Relaxed structures from a DFT study of O at the Σ3 (110) twist grain boundary in bcc Mo

They can include metastable forms and reference structures, such as a clean host or a free molecule. Learned potentials proposed many of the starting structures, and made any amorphous part.

A slab (156 Mo and 1 O atoms), relaxed in r2SCAN with the first 24 atoms held:
157
Lattice="7.7178 5.4573 0 -7.7178 5.4573 0 0 0 39.62" pbc="T T F"
Mo 1.286 2.173 17.513
Mo -3.873 4.019 17.513
Mo 3.845 4.019 17.513
Mo -6.432 4.901 17.513
Mo 1.286 4.902 17.513
Mo -3.873 6.747 17.513
Mo 3.845 6.748 17.513
Mo 1.286 7.63 17.513
Mo -1.294 3.096 17.575
Mo -1.294 5.824 17.575
Mo 6.424 5.825 17.575
Mo -1.294 8.553 17.575
Mo 2.565 3.096 19.814
Mo -5.153 5.824 19.814
Mo 2.565 5.825 19.814
Mo 2.565 8.553 19.814
Mo -0.017 2.171 19.882
Mo -2.57 4.021 19.882
Mo 5.148 4.021 19.882
Mo -0.017 4.9 19.882
Mo -2.57 6.75 19.882
Mo 5.148 6.75 19.882
Mo -0.017 7.628 19.882
Mo -0.017 10.357 19.882
Mo -0.007 1.278 6.5
Mo -2.579 2.185 6.5
Mo 2.566 3.096 6.501
Mo -0.007 4.007 6.5
Mo -2.579 4.914 6.5
Mo 5.139 4.914 6.5
Mo -5.152 5.825 6.501
Mo 2.566 5.825 6.501
Mo -0.008 6.736 6.5
Mo -2.579 7.642 6.5
Mo 2.566 8.553 6.501
Mo -0.007 9.464 6.5
Mo 1.279 2.187 8.619
Mo -1.293 3.096 8.621
Mo -3.866 4.006 8.619
Mo 3.852 4.006 8.619
Mo -6.439 4.915 8.619
Mo 1.279 4.915 8.619
Mo -1.293 5.825 8.621
Mo 6.425 5.825 8.621
Mo -3.866 6.734 8.619
Mo 3.852 6.734 8.619
Mo 1.279 7.644 8.619
Mo -1.293 8.553 8.621
Mo -0.008 1.277 10.858
Mo -2.578 2.187 10.858
Mo 2.566 3.096 10.859
Mo -0.008 4.005 10.858
Mo -2.578 4.915 10.858
Mo 5.139 4.915 10.858
Mo -5.152 5.825 10.859
Mo 2.566 5.825 10.859
Mo -0.008 6.734 10.858
Mo -2.579 7.644 10.858
Mo 2.566 8.553 10.859
Mo -0.008 9.463 10.858
Mo 1.278 2.183 13.091
Mo -1.293 3.096 13.097
Mo -3.864 4.008 13.09
Mo 3.853 4.008 13.091
Mo -6.44 4.912 13.09
Mo 1.277 4.912 13.09
Mo -1.293 5.825 13.097
Mo 6.424 5.825 13.097
Mo -3.864 6.737 13.09
Mo 3.853 6.737 13.091
Mo 1.278 7.641 13.091
Mo -1.293 8.553 13.097
Mo -0.009 1.279 15.316
Mo -2.578 2.184 15.316
Mo 2.565 3.096 15.305
Mo -0.009 4.008 15.316
Mo -2.578 4.913 15.316
Mo 5.14 4.913 15.316
Mo -5.152 5.825 15.305
Mo 2.566 5.825 15.305
Mo -0.009 6.737 15.316
Mo -2.578 7.641 15.316
Mo 2.565 8.553 15.304
Mo -0.009 9.465 15.316
Mo 1.282 1.28 22.08
Mo -1.294 3.097 22.092
Mo 1.281 4.008 22.077
Mo -3.868 4.912 22.079
Mo 3.85 4.912 22.08
Mo -1.294 5.824 22.088
Mo 6.424 5.825 22.088
Mo 1.281 6.737 22.081
Mo -3.868 7.641 22.077
Mo 3.849 7.64 22.077
Mo -1.293 8.554 22.091
Mo 1.281 9.466 22.076
Mo -0.005 2.184 24.306
Mo 2.565 3.096 24.302
Mo -2.582 4.007 24.304
Mo 5.136 4.009 24.304
Mo -0.006 4.912 24.308
Mo -5.153 5.824 24.297
Mo 2.565 5.824 24.298
Mo -2.581 6.737 24.305
Mo 5.136 6.737 24.307
Mo -0.006 7.64 24.303
Mo 2.566 8.554 24.302
Mo -0.006 10.369 24.308
Mo 1.28 1.277 26.537
Mo -1.292 3.095 26.538
Mo 1.28 4.005 26.535
Mo -3.867 4.917 26.537
Mo 3.85 4.917 26.537
Mo -1.292 5.823 26.533
Mo 6.424 5.826 26.534
Mo 1.281 6.732 26.537
Mo -3.871 7.645 26.532
Mo 3.849 7.642 26.534
Mo -1.295 8.552 26.539
Mo 1.279 9.461 26.531
Mo -0.006 2.19 28.77
Mo 2.568 3.096 28.764
Mo -2.581 4.004 28.756
Mo 5.139 4.006 28.759
Mo -0.01 4.917 28.767
Mo -5.154 5.82 28.757
Mo 2.562 5.821 28.769
Mo -2.582 6.732 28.773
Mo 5.139 6.734 28.768
Mo -0.007 7.646 28.761
Mo 2.566 8.554 28.765
Mo -0.007 10.372 28.766
Mo 1.289 1.287 31.018
Mo -1.29 3.106 31.022
Mo 1.284 4.011 31.02
Mo -3.866 4.919 31.012
Mo 3.855 4.908 31.017
Mo -1.293 5.836 30.989
Mo 6.423 5.82 30.992
Mo 1.273 6.737 31.017
Mo -3.854 7.648 30.989
Mo 3.854 7.643 30.995
Mo -1.293 8.555 31.008
Mo 1.275 9.464 31.004
Mo -2.589 4.019 33.106
Mo 5.121 3.993 33.13
Mo -5.14 5.826 33.112
Mo 2.633 5.927 33.119
Mo -2.565 6.751 33.136
Mo -0.009 7.623 33.134
Mo 2.56 8.553 33.147
Mo 0.004 10.39 33.137
Mo -0.056 2.119 33.168
Mo 2.562 3.108 33.219
Mo 0.021 4.923 33.219
Mo 5.155 6.743 33.152
O 0.913 3.486 34.345

A slab (156 Mo and 1 O atoms), relaxed in r2SCAN with the first 24 atoms held:
157
Lattice="7.7178 5.4573 0 -7.7178 5.4573 0 0 0 39.62" pbc="T T F"
Mo 1.286 2.173 17.513
Mo -3.873 4.019 17.513
Mo 3.845 4.019 17.513
Mo -6.432 4.901 17.513
Mo 1.286 4.902 17.513
Mo -3.873 6.747 17.513
Mo 3.845 6.748 17.513
Mo 1.286 7.63 17.513
Mo -1.294 3.096 17.575
Mo -1.294 5.824 17.575
Mo 6.424 5.825 17.575
Mo -1.294 8.553 17.575
Mo 2.565 3.096 19.814
Mo -5.153 5.824 19.814
Mo 2.565 5.825 19.814
Mo 2.565 8.553 19.814
Mo -0.017 2.171 19.882
Mo -2.57 4.021 19.882
Mo 5.148 4.021 19.882
Mo -0.017 4.9 19.882
Mo -2.57 6.75 19.882
Mo 5.148 6.75 19.882
Mo -0.017 7.628 19.882
Mo -0.017 10.357 19.882
Mo -0.007 1.279 6.5
Mo -2.579 2.185 6.5
Mo 2.566 3.096 6.501
Mo -0.008 4.007 6.5
Mo -2.579 4.914 6.5
Mo 5.139 4.914 6.5
Mo -5.152 5.825 6.501
Mo 2.566 5.825 6.501
Mo -0.007 6.736 6.5
Mo -2.579 7.643 6.5
Mo 2.566 8.553 6.501
Mo -0.007 9.465 6.5
Mo 1.279 2.187 8.619
Mo -1.293 3.096 8.621
Mo -3.866 4.006 8.619
Mo 3.852 4.006 8.619
Mo -6.439 4.915 8.619
Mo 1.279 4.915 8.619
Mo -1.293 5.825 8.621
Mo 6.425 5.825 8.621
Mo -3.866 6.734 8.619
Mo 3.852 6.734 8.619
Mo 1.279 7.644 8.619
Mo -1.293 8.554 8.621
Mo -0.008 1.277 10.858
Mo -2.579 2.187 10.858
Mo 2.566 3.096 10.859
Mo -0.008 4.005 10.858
Mo -2.579 4.916 10.858
Mo 5.139 4.916 10.858
Mo -5.152 5.825 10.859
Mo 2.566 5.825 10.859
Mo -0.008 6.734 10.858
Mo -2.578 7.644 10.858
Mo 2.566 8.553 10.859
Mo -0.008 9.463 10.858
Mo 1.277 2.184 13.091
Mo -1.293 3.096 13.097
Mo -3.864 4.009 13.09
Mo 3.853 4.008 13.091
Mo -6.44 4.912 13.091
Mo 1.278 4.912 13.091
Mo -1.293 5.825 13.097
Mo 6.424 5.825 13.097
Mo -3.864 6.737 13.091
Mo 3.853 6.737 13.091
Mo 1.277 7.641 13.091
Mo -1.293 8.554 13.097
Mo -0.009 1.279 15.316
Mo -2.578 2.184 15.316
Mo 2.565 3.096 15.305
Mo -0.009 4.008 15.316
Mo -2.578 4.913 15.316
Mo 5.139 4.913 15.316
Mo -5.152 5.825 15.305
Mo 2.565 5.825 15.304
Mo -0.009 6.737 15.316
Mo -2.578 7.641 15.316
Mo 2.565 8.553 15.305
Mo -0.009 9.465 15.316
Mo 1.282 1.278 22.076
Mo -1.293 3.094 22.088
Mo 1.282 4.006 22.08
Mo -3.867 4.91 22.077
Mo 3.85 4.91 22.077
Mo -1.292 5.824 22.09
Mo 6.425 5.824 22.092
Mo 1.282 6.735 22.076
Mo -3.867 7.64 22.08
Mo 3.851 7.639 22.079
Mo -1.292 8.552 22.088
Mo 1.283 9.464 22.08
Mo -0.004 2.181 24.308
Mo 2.567 3.092 24.298
Mo -2.579 4.005 24.305
Mo 5.138 4.006 24.306
Mo -0.003 4.909 24.302
Mo -5.15 5.822 24.302
Mo 2.568 5.823 24.302
Mo -2.579 6.735 24.303
Mo 5.138 6.733 24.304
Mo -0.004 7.638 24.307
Mo 2.567 8.55 24.297
Mo -0.003 10.368 24.305
Mo 1.284 1.272 26.535
Mo -1.289 3.091 26.532
Mo 1.284 4 26.536
Mo -3.867 4.912 26.531
Mo 3.852 4.91 26.534
Mo -1.292 5.82 26.538
Mo 6.429 5.82 26.538
Mo 1.283 6.729 26.53
Mo -3.865 7.642 26.537
Mo 3.854 7.643 26.537
Mo -1.29 8.551 26.534
Mo 1.283 9.459 26.537
Mo -0.007 2.184 28.766
Mo 2.565 3.089 28.768
Mo -2.579 3.999 28.773
Mo 5.142 4.001 28.767
Mo -0.004 4.913 28.76
Mo -5.147 5.821 28.764
Mo 2.569 5.822 28.764
Mo -2.576 6.731 28.758
Mo 5.14 6.729 28.756
Mo -0.004 7.639 28.765
Mo 2.566 8.545 28.756
Mo -0.004 10.373 28.77
Mo 1.287 1.278 31.019
Mo -1.29 3.103 30.988
Mo 1.275 4.004 31.015
Mo -3.852 4.915 30.988
Mo 3.857 4.911 30.993
Mo -1.291 5.823 31.007
Mo 6.43 5.831 31.021
Mo 1.277 6.731 31.003
Mo -3.86 7.632 31.015
Mo 3.855 7.643 31.012
Mo -1.293 8.544 30.99
Mo 1.291 9.468 31.018
Mo 2.634 3.195 33.116
Mo -2.565 4.02 33.136
Mo -0.008 4.891 33.133
Mo 2.562 5.822 33.147
Mo -2.596 6.718 33.129
Mo 5.13 6.744 33.105
Mo 0.004 7.657 33.136
Mo 2.58 8.551 33.111
Mo 0.021 2.191 33.218
Mo 5.155 4.011 33.152
Mo -5.156 5.834 33.218
Mo -0.055 10.299 33.165
O 0.911 0.753 34.343

A slab (155 Mo and 1 O atoms), relaxed in r2SCAN with the first 24 atoms held:
156
Lattice="7.7178 5.4573 0 -7.7178 5.4573 0 0 0 39.62" pbc="T T F"
Mo 1.286 2.173 17.513
Mo -3.873 4.019 17.513
Mo 3.845 4.019 17.513
Mo -6.432 4.901 17.513
Mo 1.286 4.902 17.513
Mo -3.873 6.747 17.513
Mo 3.845 6.748 17.513
Mo 1.286 7.63 17.513
Mo -1.294 3.096 17.575
Mo -1.294 5.824 17.575
Mo 6.424 5.825 17.575
Mo -1.294 8.553 17.575
Mo 2.565 3.096 19.814
Mo -5.153 5.824 19.814
Mo 2.565 5.825 19.814
Mo 2.565 8.553 19.814
Mo -0.017 2.171 19.882
Mo -2.57 4.021 19.882
Mo 5.148 4.021 19.882
Mo -0.017 4.9 19.882
Mo -2.57 6.75 19.882
Mo 5.148 6.75 19.882
Mo -0.017 7.628 19.882
Mo -0.017 10.357 19.882
Mo -0.009 1.28 6.5
Mo -2.581 2.187 6.5
Mo 2.564 3.098 6.501
Mo -0.009 4.009 6.5
Mo -2.581 4.915 6.5
Mo 5.137 4.915 6.5
Mo -5.154 5.826 6.501
Mo 2.563 5.826 6.501
Mo -0.009 6.737 6.5
Mo -2.581 7.644 6.5
Mo 2.564 8.555 6.501
Mo -0.009 9.466 6.5
Mo 1.277 2.188 8.619
Mo -1.295 3.097 8.621
Mo -3.868 4.007 8.619
Mo 3.85 4.007 8.619
Mo -6.44 4.917 8.619
Mo 1.277 4.917 8.619
Mo -1.295 5.826 8.621
Mo 6.423 5.826 8.62
Mo -3.868 6.736 8.619
Mo 3.85 6.736 8.619
Mo 1.277 7.645 8.619
Mo -1.295 8.555 8.621
Mo -0.01 1.278 10.858
Mo -2.58 2.188 10.858
Mo 2.564 3.097 10.859
Mo -0.01 4.006 10.858
Mo -2.58 4.917 10.858
Mo 5.138 4.917 10.858
Mo -5.154 5.826 10.859
Mo 2.564 5.826 10.859
Mo -0.01 6.735 10.858
Mo -2.58 7.645 10.858
Mo 2.564 8.554 10.859
Mo -0.01 9.464 10.858
Mo 1.277 2.184 13.091
Mo -1.294 3.097 13.097
Mo -3.865 4.009 13.09
Mo 3.853 4.009 13.091
Mo -6.441 4.913 13.091
Mo 1.277 4.913 13.09
Mo -1.294 5.826 13.097
Mo 6.424 5.825 13.097
Mo -3.865 6.738 13.091
Mo 3.852 6.738 13.09
Mo 1.277 7.642 13.091
Mo -1.294 8.554 13.097
Mo -0.01 1.28 15.316
Mo -2.579 2.184 15.316
Mo 2.565 3.096 15.305
Mo -0.009 4.008 15.316
Mo -2.578 4.913 15.316
Mo 5.139 4.913 15.316
Mo -5.153 5.825 15.305
Mo 2.565 5.825 15.304
Mo -0.009 6.737 15.316
Mo -2.579 7.642 15.316
Mo 2.565 8.554 15.304
Mo -0.009 9.466 15.316
Mo 1.28 1.278 22.079
Mo -1.295 3.093 22.09
Mo 1.28 4.006 22.078
Mo -3.869 4.911 22.079
Mo 3.85 4.912 22.078
Mo -1.295 5.822 22.089
Mo 6.424 5.822 22.091
Mo 1.28 6.735 22.08
Mo -3.87 7.639 22.078
Mo 3.848 7.638 22.077
Mo -1.295 8.55 22.088
Mo 1.28 9.463 22.079
Mo -0.006 2.18 24.306
Mo 2.564 3.094 24.298
Mo -2.584 4.002 24.305
Mo 5.134 4.003 24.306
Mo -0.008 4.906 24.306
Mo -5.155 5.821 24.299
Mo 2.563 5.819 24.302
Mo -2.584 6.732 24.308
Mo 5.136 6.734 24.308
Mo -0.007 7.635 24.305
Mo 2.564 8.55 24.302
Mo -0.009 10.363 24.301
Mo 1.276 1.268 26.527
Mo -1.298 3.093 26.543
Mo 1.277 3.996 26.54
Mo -3.866 4.908 26.543
Mo 3.846 4.91 26.534
Mo -1.298 5.813 26.534
Mo 6.422 5.822 26.533
Mo 1.278 6.724 26.534
Mo -3.874 7.635 26.534
Mo 3.85 7.641 26.535
Mo -1.295 8.547 26.537
Mo 1.282 9.457 26.535
Mo 5.132 3.994 28.749
Mo -0.015 2.185 28.767
Mo 2.559 3.087 28.761
Mo -2.585 3.993 28.78
Mo -0.013 4.913 28.766
Mo -5.145 5.819 28.766
Mo 2.566 5.824 28.766
Mo -2.579 6.725 28.768
Mo 5.137 6.722 28.756
Mo -0.017 7.627 28.756
Mo 2.559 8.542 28.752
Mo -0.008 10.367 28.767
Mo 1.28 1.276 31.02
Mo -1.299 3.074 31.021
Mo 1.275 4.008 30.998
Mo -3.882 4.89 31.018
Mo 3.857 4.92 31.008
Mo -1.318 5.788 31.021
Mo 6.427 5.81 30.976
Mo 1.281 6.744 31.003
Mo -3.857 7.64 31.014
Mo 3.864 7.657 31.012
Mo -1.291 8.548 30.991
Mo 1.271 9.46 30.965
Mo 0.009 2.149 33.084
Mo 2.599 3.142 33.131
Mo 5.141 4.013 33.114
Mo 0.046 4.92 33.101
Mo -5.18 5.815 33.084
Mo -2.607 6.743 33.08
Mo 0.01 7.673 33.099
Mo -0.026 10.337 33.105
Mo 2.524 5.76 33.162
Mo 5.156 6.731 33.186
Mo 2.541 8.555 33.191
O 3.571 7.242 34.288
